Relaxed surfaces of BaThAs2 (R-3m)

Miller indices refer to the conventional cell with roughly a = 4.4 Å, c = 22.3 Å. A slab's termination, or an adsorbate's site, needn't be the most stable one. Unless it was free, the lattice is the bulk crystal's, which may come from another functional.

A (10-14) slab (10 As, 5 Ba and 5 Th atoms), relaxed in r2SCAN:
20
Lattice="4.4293 0 0 0 9.1138 0 0 0 28.8139" pbc="T T F"
Ba 2.215 2.635 7.974
As 0 5.207 7.983
As 0 0.102 8.225
Th 2.215 7.163 8.249
As 2.215 7.328 11.129
Th 0 0.293 11.211
Ba 0 4.793 11.243
As 2.215 2.312 11.361
As 0 0.365 14.232
Th 2.215 2.404 14.407
Ba 2.215 6.961 14.407
As 0 4.444 14.581
As 2.215 2.497 17.453
Ba 0 0.015 17.571
Th 0 4.516 17.603
As 2.215 6.594 17.685
As 0 4.706 20.589
Th 2.215 6.759 20.565
Ba 2.215 2.174 20.84
As 0 8.715 20.831

A (10-17) slab (24 As, 12 Ba and 12 Th atoms), relaxed in r2SCAN:
48
Lattice="8.8587 0 0 -2.2147 11.7053 0 0 0 30.6322" pbc="T T F"
Ba 6.646 11.206 7.963
As -0.055 9.188 8.797
As 4.486 9.187 8.795
Th 2.214 7.332 9.314
Th 6.648 7.245 9.415
As 0.032 5.308 9.616
As 4.397 5.342 9.637
Ba 2.251 2.978 10.377
Ba 6.605 2.967 10.366
As -0.001 0.587 11.033
As 4.43 0.6 11.233
Th 0.028 10.299 11.554
Th 4.401 10.297 11.551
As 2.213 8.27 12.035
As 6.645 8.272 12.114
Ba 0.01 5.86 12.889
Ba 4.421 5.869 12.9
As 2.211 3.491 13.694
As 6.648 3.488 13.654
Th -0.002 1.489 14.054
Th 4.432 1.477 14.067
As -0.024 11.179 14.443
As 4.453 11.177 14.443
Ba 2.212 8.793 15.312
Ba 6.647 8.806 15.32
As 0.024 6.42 16.19
As 4.405 6.422 16.189
Th 2.216 4.404 16.578
Th 6.642 4.417 16.566
As 0.003 2.402 16.938
As 4.425 2.405 16.978
Ba 2.205 0.033 17.743
Ba 6.653 0.024 17.732
As 2.213 9.327 18.518
As 6.645 9.329 18.597
Th -0.028 7.3 19.079
Th 4.458 7.302 19.081
As 6.644 5.293 19.399
As 2.216 5.306 19.599
Ba -0.036 2.915 20.255
Ba 4.469 2.927 20.266
As 2.183 0.586 21.016
As 6.676 0.552 20.995
Th 2.211 10.354 21.217
Th 6.645 10.266 21.319
As 0.055 8.411 21.836
As 4.372 8.412 21.837
Ba 2.213 6.393 22.669
